Relaxed point defects in CaAs2O6 (P-31m)

Each is one defect in a periodic cell, named by the atoms that it adds and removes. Nearby atoms may have rearranged, and its site needn't be the most stable one. Unless it was free, the lattice is the bulk crystal's, which may come from another functional.

As in place of one O atom (As17Ca8O47, charge +5), loosely relaxed in r2SCAN:
72
Lattice="-4.8408 -8.3845 0 -9.6816 0 0 0 0 -10.1929" pbc="T T T"
Ca -7.273 -4.219 -10.173
Ca -2.413 -4.164 -10.174
Ca -9.406 -8.376 -10.09
Ca -0.869 -0.032 -10.042
O -13.003 -5.828 -8.666
O -8.123 -5.844 -8.673
O -5.416 -4.177 -8.651
O -3.28 -2.566 -8.663
O -8.163 -2.547 -8.663
O -10.628 -6.81 -8.64
O -5.707 -6.788 -8.565
O -10.24 -4.217 -8.649
O -10.55 -1.626 -8.552
O -5.778 -1.576 -8.633
O -2.84 -0.015 -8.634
As -9.587 -5.6 -7.659
As -4.752 -2.797 -7.659
As -4.856 -5.55 -7.589
As -9.686 -2.849 -7.573
As -7.211 -6.99 -7.526
As -12.049 -6.758 -7.508
As -7.206 -1.624 -7.505
As -2.37 -1.419 -7.517
O -6.854 -0.001 -6.862
O -8.755 -6.835 -6.603
O -8.993 -4.223 -6.634
O -4.175 -4.179 -6.634
O -3.91 -1.573 -6.593
O -13.562 -6.73 -6.545
O -11.076 -5.746 -6.502
O -6.33 -5.744 -6.538
O -11.164 -2.66 -6.526
O -6.234 -2.637 -6.498
O -8.717 -1.665 -6.533
O -1.789 -0.009 -6.516
Ca -14.472 -8.381 -5.082
Ca -7.307 -4.182 -5.081
Ca -2.49 -4.197 -5.085
Ca -4.899 -0.007 -5.147
O -7.942 -8.375 -3.672
O -10.597 -6.781 -3.6
O -5.788 -6.812 -3.601
O -8.195 -5.722 -3.596
O -10.328 -4.221 -3.641
O -5.487 -4.158 -3.617
O -3.366 -2.648 -3.593
O -5.769 -1.596 -3.583
O -0.961 -1.564 -3.613
O -12.623 -8.377 -3.472
O -3.449 -5.834 -3.5
O -8.295 -2.528 -3.48
As -7.339 -6.988 -2.645
As -12.052 -6.902 -2.603
As -5.002 -5.52 -2.623
As -9.859 -2.862 -2.646
As -7.219 -1.461 -2.576
As -2.508 -1.378 -2.649
As -9.672 -5.563 -2.547
As -4.839 -2.812 -2.534
O -6.813 -8.378 -1.638
O -11.202 -5.708 -1.561
O -8.784 -6.759 -1.539
O -6.347 -5.854 -1.506
O -4.281 -4.262 -1.535
O -9.133 -4.109 -1.548
O -6.366 -2.657 -1.537
O -1.504 -2.513 -1.512
O -3.946 -1.608 -1.535
O -11.255 -8.363 -1.38
O -13.363 -7.032 -1.27
O -8.512 -1.298 -1.236
As -12.636 -8.346 -0.255

As in place of one O atom (As17Ca8O47, charge -1), loosely relaxed in r2SCAN:
72
Lattice="-4.8408 -8.3845 0 -9.6816 0 0 0 0 -10.1929" pbc="T T T"
Ca -0.594 -0.009 -10.188
Ca -12.069 -4.174 -10.145
Ca -7.235 -4.208 -10.146
Ca -4.879 0.001 -10.149
As -12.631 -8.38 -9.325
O -2.887 -0.001 -8.682
O -5.692 -6.763 -8.602
O -10.43 -6.738 -8.626
O -8.072 -5.743 -8.592
O -10.263 -4.208 -8.579
O -5.428 -4.182 -8.581
O -3.236 -2.643 -8.592
O -10.54 -1.629 -8.603
O -5.595 -1.646 -8.631
O -3.277 -5.535 -8.537
O -8.124 -2.845 -8.54
As -7.195 -6.973 -7.578
As -12.056 -6.943 -7.624
As -9.61 -5.597 -7.572
As -4.79 -5.546 -7.563
As -9.632 -2.841 -7.561
As -4.776 -2.789 -7.576
As -7.221 -1.438 -7.625
As -2.358 -1.416 -7.578
O -11.517 -8.383 -6.56
O -8.696 -6.841 -6.559
O -3.86 -1.544 -6.562
O -1.755 -0.003 -6.585
O -3.895 -6.733 -6.53
O -11.123 -5.809 -6.542
O -6.307 -5.77 -6.528
O -9.085 -4.239 -6.487
O -4.251 -4.145 -6.489
O -11.151 -2.622 -6.529
O -6.289 -2.574 -6.545
O -8.742 -1.646 -6.532
Ca -14.497 -8.38 -5.123
Ca -12.085 -4.251 -5.096
Ca -7.236 -4.136 -5.095
Ca -4.935 0 -5.121
O -7.964 -8.383 -3.668
O -5.83 -6.821 -3.594
O -10.662 -6.721 -3.629
O -3.408 -5.776 -3.574
O -8.241 -5.712 -3.594
O -3.399 -2.669 -3.594
O -8.248 -2.611 -3.574
O -5.82 -1.663 -3.63
O -0.987 -1.559 -3.594
O -7.895 -0.001 -3.631
O -5.513 -4.24 -3.535
O -10.358 -4.142 -3.535
As -12.15 -6.991 -2.585
As -7.37 -6.974 -2.628
As -7.308 -1.394 -2.586
As -2.528 -1.405 -2.63
As -4.903 -5.634 -2.521
As -9.759 -5.547 -2.543
As -4.916 -2.835 -2.543
As -9.744 -2.748 -2.523
O -6.579 0 -1.684
O -6.863 -8.382 -1.613
O -8.856 -6.789 -1.563
O -4.014 -1.591 -1.565
O -3.993 -6.87 -1.539
O -11.268 -5.77 -1.523
O -6.419 -5.838 -1.506
O -9.157 -4.163 -1.485
O -4.311 -4.219 -1.486
O -6.425 -2.615 -1.524
O -1.577 -2.539 -1.505
O -8.832 -1.514 -1.539

As in place of one O atom (As17Ca8O47, charge +2, atomic moments summing to 0.7 μB), loosely relaxed in r2SCAN:
72
Lattice="-4.8408 -8.3845 0 -9.6816 0 0 0 0 -10.1929" pbc="T T T"
Ca -9.407 -8.37 -10.172
Ca -2.398 -4.112 -10.189
As -12.688 -8.382 -9.704
O -10.457 -6.798 -8.656
O -10.185 -4.219 -8.653
O -5.343 -4.186 -8.666
O -8.068 -2.714 -8.683
O -5.576 -1.595 -8.69
O -2.811 -0.013 -8.668
O -5.647 -6.791 -8.634
O -8.052 -5.809 -8.647
O -12.895 -5.693 -8.649
O -3.196 -2.61 -8.63
O -10.494 -1.621 -8.639
As -7.117 -1.476 -7.692
As -7.145 -6.99 -7.57
As -11.953 -6.869 -7.601
As -9.538 -5.584 -7.623
As -4.76 -5.567 -7.634
As -9.581 -2.823 -7.639
As -4.708 -2.803 -7.636
As -2.3 -1.419 -7.563
O -11.473 -8.378 -6.705
O -13.51 -6.826 -6.652
O -8.66 -1.548 -6.689
O -8.671 -6.829 -6.588
O -11.049 -5.763 -6.554
O -6.243 -5.766 -6.574
O -8.968 -4.194 -6.599
O -4.156 -4.196 -6.593
O -11.063 -2.626 -6.563
O -6.227 -2.595 -6.607
O -3.825 -1.574 -6.585
O -1.705 -0.007 -6.569
Ca -12.095 -4.182 -5.086
Ca -7.231 -4.17 -5.098
Ca -9.592 -0.013 -5.068
Ca -4.92 -0.007 -5.111
O -7.962 -8.375 -3.72
O -5.831 -6.798 -3.632
O -3.42 -5.782 -3.57
O -8.293 -5.729 -3.641
O -5.529 -4.187 -3.556
O -8.272 -2.595 -3.569
O -3.45 -2.632 -3.631
O -0.994 -1.573 -3.62
O -10.69 -6.834 -3.477
O -10.388 -4.184 -3.546
O -5.853 -1.551 -3.484
O -12.688 -8.382 -3.355
As -7.384 -6.962 -2.689
As -2.547 -1.396 -2.679
As -12.203 -6.888 -2.474
As -9.762 -5.557 -2.529
As -4.946 -5.594 -2.547
As -9.796 -2.78 -2.539
As -4.918 -2.818 -2.525
As -7.364 -1.494 -2.478
O -6.921 -8.369 -1.657
O -8.842 -6.771 -1.568
O -6.451 -5.826 -1.558
O -4.009 -1.59 -1.566
O -4.044 -6.801 -1.488
O -11.276 -5.729 -1.463
O -9.175 -4.167 -1.503
O -4.325 -4.207 -1.506
O -6.439 -2.653 -1.467
O -1.613 -2.529 -1.538
O -8.883 -1.572 -1.484
O -11.602 -8.382 -1.042
Ca -7.244 -4.282 -0.003
Ca -0.746 -0.026 -0.047

As in place of one O atom (As17Ca8O47, charge +4, atomic moments summing to 0.8 μB), loosely relaxed in r2SCAN:
72
Lattice="-4.8408 -8.3845 0 -9.6816 0 0 0 0 -10.1929" pbc="T T T"
Ca -7.277 -4.264 -10.154
Ca -9.409 -8.314 -10.074
Ca -12.087 -4.201 -10.131
Ca -0.897 -0.099 -10.013
O -5.682 -1.574 -8.755
O -8.152 -5.907 -8.671
O -5.398 -4.216 -8.692
O -8.184 -2.729 -8.679
O -10.648 -6.863 -8.569
O -5.703 -6.824 -8.557
O -12.984 -5.871 -8.601
O -10.265 -4.281 -8.619
O -3.261 -2.631 -8.64
O -10.556 -1.696 -8.568
O -2.836 -0.061 -8.632
As -4.807 -2.779 -7.703
As -7.266 -1.469 -7.691
As -9.602 -5.637 -7.62
As -4.862 -5.558 -7.584
As -9.644 -2.894 -7.581
As -7.215 -7.029 -7.52
As -2.362 -1.478 -7.515
As -12.048 -6.799 -7.388
O -11.636 -8.323 -6.612
O -8.755 -6.88 -6.585
O -6.359 -5.754 -6.554
O -8.99 -4.271 -6.607
O -4.259 -4.161 -6.619
O -6.299 -2.553 -6.649
O -8.741 -1.686 -6.568
O -3.905 -1.6 -6.602
O -3.917 -6.71 -6.481
O -11.083 -5.708 -6.46
O -11.146 -2.691 -6.521
O -1.777 -0.045 -6.52
Ca -4.893 -0.062 -5.161
Ca -2.528 -4.155 -5.112
Ca -7.246 -4.087 -5.145
Ca -9.597 -0.049 -5.113
O -7.933 -8.351 -3.671
O -10.335 -4.201 -3.654
O -10.559 -6.776 -3.618
O -5.746 -6.821 -3.596
O -8.157 -5.681 -3.618
O -5.476 -4.162 -3.593
O -3.378 -2.621 -3.581
O -5.78 -1.6 -3.565
O -0.973 -1.546 -3.6
O -12.603 -8.359 -3.471
O -3.412 -5.79 -3.54
O -8.306 -2.494 -3.472
As -7.31 -6.961 -2.661
As -12.029 -6.868 -2.644
As -9.646 -5.541 -2.58
As -4.954 -5.534 -2.607
As -9.874 -2.848 -2.645
As -7.226 -1.443 -2.553
As -2.522 -1.354 -2.635
As -4.848 -2.811 -2.511
O -6.813 -8.355 -1.63
O -8.762 -6.726 -1.56
O -11.179 -5.69 -1.585
O -9.129 -4.089 -1.56
O -6.331 -5.839 -1.516
O -4.259 -4.248 -1.525
O -6.383 -2.65 -1.52
O -1.518 -2.506 -1.502
O -3.963 -1.58 -1.527
O -11.281 -8.324 -1.352
O -13.387 -6.946 -1.362
O -8.534 -1.245 -1.237
As -12.689 -8.264 -0.267

As in place of one Ca atom (As17Ca7O48, charge +3), loosely relaxed in r2SCAN:
72
Lattice="-4.8408 -8.3845 0 -9.6816 0 0 0 0 -10.1929" pbc="T T T"
Ca -12.097 -4.19 -10.192
Ca -7.261 -4.19 -10.188
Ca -4.836 -0.005 -10.188
O -5.654 -6.972 -8.966
O -8.049 0 -8.962
O -10.514 -1.447 -8.923
O -10.616 -6.788 -8.756
O -8.176 -5.809 -8.758
O -10.249 -4.189 -8.756
O -5.411 -4.206 -8.754
O -8.153 -2.661 -8.752
O -3.343 -2.589 -8.755
O -5.783 -1.605 -8.76
O -3.064 -0.008 -8.753
O -12.985 -5.723 -8.749
As -7.299 -7.032 -7.755
As -12.113 -6.938 -7.755
As -4.789 -5.574 -7.751
As -9.643 -2.807 -7.756
As -7.28 -1.454 -7.755
As -2.449 -1.373 -7.756
As -9.679 -5.591 -7.696
As -4.841 -2.795 -7.695
O -6.319 -5.831 -6.843
O -11.167 -2.576 -6.821
O -6.726 -0.005 -6.845
O -13.621 -6.825 -6.736
O -8.758 -6.812 -6.674
O -11.196 -5.785 -6.672
O -9.088 -4.184 -6.675
O -4.249 -4.204 -6.67
O -6.357 -2.607 -6.673
O -8.781 -1.566 -6.732
O -3.918 -1.577 -6.677
O -1.802 -0.005 -6.733
Ca -12.094 -4.189 -5.109
Ca -7.264 -4.194 -5.111
Ca -9.682 -0.005 -5.109
Ca -4.838 -0.006 -5.112
O -10.594 -6.808 -3.53
O -5.737 -6.824 -3.46
O -8.161 -5.781 -3.525
O -10.273 -4.184 -3.522
O -5.43 -4.2 -3.53
O -3.319 -2.61 -3.523
O -10.579 -1.562 -3.465
O -5.757 -1.577 -3.525
O -7.874 0 -3.464
O -8.199 -2.565 -3.364
O -2.953 -0.002 -3.354
O -13.045 -5.834 -3.335
As -12.042 -7.032 -2.452
As -9.674 -5.588 -2.501
As -4.835 -2.793 -2.501
As -7.247 -6.938 -2.443
As -4.9 -5.565 -2.449
As -9.726 -2.808 -2.444
As -2.403 -1.453 -2.445
As -7.22 -1.367 -2.447
O -6.601 -0.005 -1.45
O -8.742 -6.787 -1.44
O -11.18 -5.81 -1.44
O -6.378 -5.72 -1.449
O -9.11 -4.182 -1.441
O -4.273 -4.208 -1.439
O -11.211 -2.658 -1.445
O -6.34 -2.586 -1.444
O -3.898 -1.603 -1.44
O -8.856 -1.417 -1.252
O -6.461 -8.378 -1.241
O -4.04 -6.999 -1.203
As -4.817 -8.332 -0.039

As in place of one Ca atom (As17Ca7O48, charge +1), loosely relaxed in r2SCAN:
72
Lattice="-4.8408 -8.3845 0 -9.6816 0 0 0 0 -10.1929" pbc="T T T"
As -0.157 -0.014 -9.86
O -5.748 -6.953 -8.761
O -0.894 -1.421 -8.778
O -7.944 -8.383 -8.677
O -10.632 -6.791 -8.7
O -8.196 -5.781 -8.693
O -3.35 -5.769 -8.693
O -10.288 -4.159 -8.703
O -5.444 -4.224 -8.705
O -8.187 -2.622 -8.69
O -3.351 -2.598 -8.694
O -5.787 -1.593 -8.698
O -7.955 -0.005 -8.71
As -12.123 -6.974 -7.662
As -7.34 -7.002 -7.652
As -9.72 -5.581 -7.66
As -4.82 -5.579 -7.659
As -9.654 -2.811 -7.656
As -4.876 -2.806 -7.661
As -7.278 -1.412 -7.661
As -2.506 -1.373 -7.652
O -6.356 -5.799 -6.719
O -1.511 -2.575 -6.73
O -6.686 0 -6.674
O -6.706 -8.383 -6.637
O -8.809 -6.794 -6.614
O -3.959 -6.819 -6.643
O -11.225 -5.755 -6.634
O -9.109 -4.194 -6.622
O -4.261 -4.192 -6.627
O -6.381 -2.63 -6.633
O -8.797 -1.569 -6.644
O -3.968 -1.591 -6.614
Ca -7.269 -4.207 -5.047
Ca -2.425 -4.175 -5.049
Ca -4.854 0 -5.034
Ca -0.02 0 -5.041
O -10.611 -6.809 -3.561
O -8.18 -5.791 -3.561
O -3.342 -5.769 -3.562
O -10.278 -4.194 -3.566
O -5.443 -4.189 -3.565
O -8.182 -2.612 -3.553
O -3.341 -2.595 -3.56
O -5.771 -1.574 -3.559
O -7.877 0.001 -3.557
O -5.762 -6.801 -3.548
O -0.922 -1.586 -3.548
O -2.995 0 -3.513
As -12.125 -6.987 -2.518
As -7.255 -6.978 -2.498
As -9.692 -5.598 -2.537
As -4.843 -5.585 -2.517
As -9.684 -2.799 -2.515
As -4.853 -2.785 -2.536
As -7.284 -1.39 -2.513
As -2.417 -1.408 -2.497
O -11.521 -8.381 -1.503
O -8.769 -6.8 -1.487
O -3.935 -6.777 -1.479
O -11.189 -5.782 -1.499
O -6.359 -5.753 -1.495
O -9.101 -4.206 -1.501
O -4.263 -4.176 -1.501
O -6.352 -2.597 -1.494
O -1.52 -2.634 -1.494
O -8.783 -1.598 -1.473
O -3.93 -1.585 -1.487
O -1.808 -0.003 -1.421
Ca -7.283 -4.18 -0.044
Ca -2.447 -4.21 -0.043
Ca -4.885 0 -0.048

As in place of one Ca atom (As17Ca7O48, charge +2, atomic moments summing to 0.9 μB), loosely relaxed in r2SCAN:
72
Lattice="-4.8408 -8.3845 0 -9.6816 0 0 0 0 -10.1929" pbc="T T T"
As -0.033 -0.004 -9.767
O -5.678 -6.98 -8.796
O -0.835 -1.404 -8.796
O -8.079 -0.001 -8.79
O -7.916 -8.384 -8.693
O -10.645 -6.797 -8.713
O -8.185 -5.799 -8.712
O -3.337 -5.742 -8.696
O -10.279 -4.169 -8.714
O -5.439 -4.214 -8.712
O -8.177 -2.643 -8.696
O -3.345 -2.583 -8.713
O -5.804 -1.586 -8.714
As -7.338 -7.014 -7.663
As -12.122 -6.925 -7.666
As -9.703 -5.59 -7.676
As -4.809 -5.554 -7.664
As -9.648 -2.829 -7.664
As -4.862 -2.793 -7.676
As -7.28 -1.458 -7.666
As -2.498 -1.368 -7.664
O -6.348 -5.809 -6.758
O -1.506 -2.573 -6.759
O -6.73 0.001 -6.756
O -3.95 -6.802 -6.653
O -8.791 -1.581 -6.655
O -1.847 0.001 -6.653
O -8.806 -6.807 -6.631
O -11.207 -5.758 -6.634
O -9.097 -4.203 -6.632
O -4.255 -4.18 -6.632
O -6.366 -2.624 -6.634
O -3.964 -1.576 -6.632
Ca -7.275 -4.196 -5.036
Ca -2.436 -4.189 -5.035
Ca -4.861 0 -5.033
Ca -0.017 0 -5.027
O -10.624 -6.803 -3.56
O -8.187 -5.785 -3.563
O -10.288 -4.181 -3.56
O -5.446 -4.202 -3.56
O -3.345 -2.601 -3.56
O -5.783 -1.581 -3.56
O -5.763 -6.814 -3.522
O -3.361 -5.791 -3.515
O -8.201 -2.594 -3.516
O -0.921 -1.568 -3.521
O -7.887 0 -3.524
O -3.007 0 -3.51
As -12.115 -6.997 -2.495
As -7.271 -6.975 -2.496
As -9.7 -5.589 -2.538
As -4.867 -5.59 -2.494
As -9.706 -2.793 -2.494
As -4.859 -2.794 -2.537
As -7.277 -1.388 -2.496
As -2.43 -1.409 -2.494
O -8.782 -6.789 -1.492
O -11.195 -5.781 -1.494
O -6.372 -5.76 -1.482
O -9.114 -4.198 -1.495
O -4.278 -4.186 -1.492
O -6.356 -2.604 -1.495
O -1.53 -2.624 -1.479
O -3.943 -1.594 -1.494
O -6.671 0 -1.48
O -6.699 -8.384 -1.415
O -3.938 -6.79 -1.419
O -8.778 -1.595 -1.414
Ca -9.691 -8.383 -0.056
Ca -7.285 -4.183 -0.057
Ca -2.445 -4.202 -0.056

One Ca vacancy (As32Ca15O96, charge -2), relaxed in r2SCAN:
143
Lattice="9.6816 8.3845 0 -9.6816 8.3845 0 0 8.3845 10.1929" pbc="T T T"
Ca 2.402 4.145 0.001
Ca 0 8.384 0
Ca 4.896 8.384 0.006
Ca 2.402 12.623 0.001
O -0.595 4.2 1.518
O -3.329 5.76 1.515
O 1.511 5.771 1.512
O -5.747 6.794 1.515
O -0.91 6.806 1.511
O 3.93 6.812 1.521
O -7.828 8.385 1.533
O -3.024 8.385 1.5
O 1.819 8.384 1.514
O -5.747 9.975 1.516
O -0.909 9.963 1.511
O 3.93 9.956 1.522
O 8.753 9.986 1.539
O -3.329 11.009 1.514
O 1.512 10.997 1.512
O 6.339 10.996 1.527
O -5.444 12.583 1.524
O -0.595 12.569 1.518
O 4.238 12.57 1.524
O -3.343 14.156 1.527
O -0.93 15.166 1.54
O 1.52 2.634 1.556
O 6.637 8.384 1.567
O 1.52 14.135 1.556
As -0.012 2.772 2.546
As 0 5.58 2.545
As -2.423 6.986 2.533
As 2.42 6.986 2.542
As -7.274 9.762 2.545
As -2.423 9.783 2.533
As 2.42 9.783 2.543
As -4.848 11.18 2.547
As 0.001 11.189 2.545
As -0.012 13.997 2.546
As 4.833 13.973 2.547
As 2.408 15.392 2.544
As 7.284 9.779 2.555
As 4.847 11.175 2.555
As -4.836 13.978 2.554
As -2.398 15.373 2.556
O 0.588 4.196 3.581
O -1.51 5.779 3.571
O -3.925 6.809 3.568
O 0.909 6.809 3.567
O -1.822 8.385 3.558
O 3.015 8.384 3.573
O -3.925 9.961 3.569
O 0.909 9.96 3.567
O 5.753 9.972 3.591
O -6.342 10.987 3.583
O -1.51 10.991 3.57
O 3.328 10.997 3.577
O 8.167 11.009 3.617
O -4.247 12.572 3.582
O 0.588 12.574 3.58
O 5.435 12.581 3.582
O -1.515 14.144 3.618
O -6.354 14.156 3.577
O 3.339 14.167 3.583
O -3.93 15.181 3.591
O 0.915 15.184 3.603
O -1.83 16.769 3.612
O 3.028 16.769 3.611
O 0.915 18.354 3.604
Ca -4.841 8.384 5.096
Ca -0.006 8.384 5.102
Ca 4.84 8.384 5.096
Ca -7.269 12.562 5.089
Ca -2.414 12.561 5.103
Ca 2.413 12.591 5.089
Ca 7.268 12.591 5.103
Ca 0.005 16.769 5.09
O -0.916 6.799 6.588
O -3.029 8.384 6.582
O 1.829 8.384 6.58
O -0.916 9.969 6.589
O 3.929 9.972 6.601
O -3.34 10.986 6.609
O 1.513 11.009 6.575
O 6.353 10.997 6.615
O -5.436 12.572 6.61
O -0.589 12.58 6.612
O 4.246 12.581 6.61
O -8.168 14.144 6.575
O -3.328 14.156 6.615
O 1.509 14.163 6.622
O 6.342 14.166 6.609
O -5.753 15.181 6.601
O -0.91 15.193 6.625
O 3.924 15.192 6.623
O -3.016 16.769 6.619
O 1.821 16.768 6.634
O -0.91 18.344 6.625
O 3.924 18.345 6.624
O 1.51 19.374 6.621
O -0.589 20.958 6.612
As -2.408 9.762 7.648
As 2.397 9.78 7.637
As -4.834 11.18 7.646
As 0.011 11.156 7.646
As 4.835 11.175 7.637
As -4.847 13.979 7.637
As -0.001 13.964 7.647
As 4.848 13.973 7.645
As -7.285 15.374 7.637
As -2.421 15.371 7.65
As 7.273 15.391 7.647
As -2.421 18.167 7.65
As -0.001 19.573 7.647
As 0.011 22.381 7.646
As 2.422 15.37 7.659
As 2.422 18.167 7.659
O -1.52 11.019 8.637
O -6.638 16.769 8.625
O -1.521 22.519 8.636
O 0.928 9.987 8.653
O 3.342 10.997 8.665
O -4.239 12.584 8.668
O 0.594 12.584 8.674
O 5.443 12.57 8.668
O 3.328 14.144 8.678
O -6.34 14.157 8.666
O -1.512 14.156 8.68
O -8.754 15.167 8.653
O -3.931 15.197 8.67
O 0.909 15.19 8.681
O 5.746 15.178 8.676
O -1.82 16.769 8.678
O 3.023 16.769 8.691
O 7.828 16.769 8.66
O -3.931 18.341 8.67
O 0.909 18.347 8.681
O 5.746 18.359 8.677
O -1.512 19.382 8.68
O 3.328 19.394 8.678
O 0.594 20.954 8.674
Ca -2.403 12.53 10.191
Ca -4.897 16.769 10.186
Ca -2.403 21.008 10.191
